Relaxed crystal structures

ZnGa2TiN4 (I-42m), relaxed in r2SCAN:
{"group": "I-42m", "cell": {"a": 4.521, "c": 9.132}, "sites": [["Zn", "2a", 0, 0, 0], ["Ti", "2b", 0, 0, 0.5], ["Ga", "4d", 0, 0.5, 0.25], ["N", "8i", 0.2607, 0.2607, 0.1275]]}

ZnGa2TiN4 (Pmn21), relaxed in r2SCAN:
{"group": "Pmn2_1", "cell": {"a": 6.411, "b": 5.61, "c": 5.2}, "sites": [["Ga", "4b", 0.2511, 0.3364, 0], ["Zn", "2a", 0, 0.8367, -0.0006], ["Ti", "2a", 0, 0.1677, 0.4989], ["N", "4b", 0.2401, 0.3369, 0.3755], ["N", "2a", 0, 0.8372, 0.3932], ["N", "2a", 0, 0.1829, 0.8685]]}

ZnGa2TiN4 (P-42m), relaxed in r2SCAN:
{"group": "P-42m", "cell": {"a": 4.507, "c": 4.585}, "sites": [["Zn", "1a", 0, 0, 0], ["Ti", "1d", 0.5, 0.5, 0], ["Ga", "2f", 0.5, 0, 0.5], ["N", "4n", 0.2587, 0.2587, 0.2545]]}

ZnGa3TiN5 (C2221), relaxed in r2SCAN:
{"group": "C222_1", "cell": {"a": 4.514, "b": 22.776, "c": 4.513}, "sites": [["Ga", "4b", 0, 0.0491, 0.25], ["Ga", "4b", 0, 0.25, 0.25], ["Ga", "4b", 0, 0.4505, 0.25], ["Zn", "4b", 0, 0.6499, 0.25], ["Ti", "4b", 0, 0.8506, 0.25], ["N", "4a", 0.253, 0, 0], ["N", "8c", 0.7599, 0.0984, 0.9911], ["N", "8c", 0.2389, 0.2008, 0.9887]]}

ZnGa2TiN4 (P21), relaxed in r2SCAN:
{"group": "P2_1", "cell": {"a": 6.416, "b": 5.192, "c": 11.206, "beta": 90.04}, "sites": [["Zn", "2a", 0.1256, 0.0069, 0.0455], ["Ti", "2a", 0.6267, 0.0064, 0.0426], ["Zn", "2a", 0.6236, 0.5, 0.2091], ["Ti", "2a", 0.1245, 0.5031, 0.2102], ["Ga", "2a", 0.3762, 0.0002, 0.2952], ["Ga", "2a", 0.8747, 0, 0.2952], ["Ga", "2a", 0.8751, 0.4988, 0.4593], ["Ga", "2a", 0.3741, 0.499, 0.4593], ["N", "2a", 0.6135, 0.6364, 0.0371], ["N", "2a", 0.1319, 0.6129, 0.0457], ["N", "2a", 0.1252, 0.1329, 0.218], ["N", "2a", 0.6261, 0.1068, 0.2098], ["N", "2a", 0.883, 0.6242, 0.2953], ["N", "2a", 0.3644, 0.6244, 0.2962], ["N", "2a", 0.3761, 0.1222, 0.4601], ["N", "2a", 0.8745, 0.1222, 0.4587]]}

ZnGa2TiN4 (P3m1), relaxed in r2SCAN:
{"group": "P3m1", "cell": {"a": 3.123, "c": 10.405}, "sites": [["Zn", "1b", "1/3", "2/3", 0.088], ["Ga", "1a", 0, 0, 0.3356], ["Ga", "1b", "1/3", "2/3", 0.5869], ["Ti", "1c", "2/3", "1/3", 0.8651], ["N", "1a", 0, 0, -0.0159], ["N", "1b", "1/3", "2/3", 0.2739], ["N", "1a", 0, 0, 0.5245], ["N", "1b", "1/3", "2/3", 0.7747]]}

ZnGa2TiN4 (Pc), relaxed in r2SCAN:
{"group": "Pn", "cell": {"a": 6.469, "b": 5.562, "c": 5.196, "beta": 89.85}, "sites": [["Zn", "2a", 0.376, 0.3323, 0], ["Ga", "2a", 0.1255, 0.8317, -0.0003], ["Ga", "2a", 0.8762, 0.3306, -0.0004], ["Ti", "2a", 0.626, 0.8328, 0.0007], ["N", "2a", 0.6171, 0.8391, 0.6315], ["N", "2a", 0.1348, 0.842, 0.6239], ["N", "2a", 0.8773, 0.3194, 0.6239], ["N", "2a", 0.375, 0.3361, 0.6056]]}
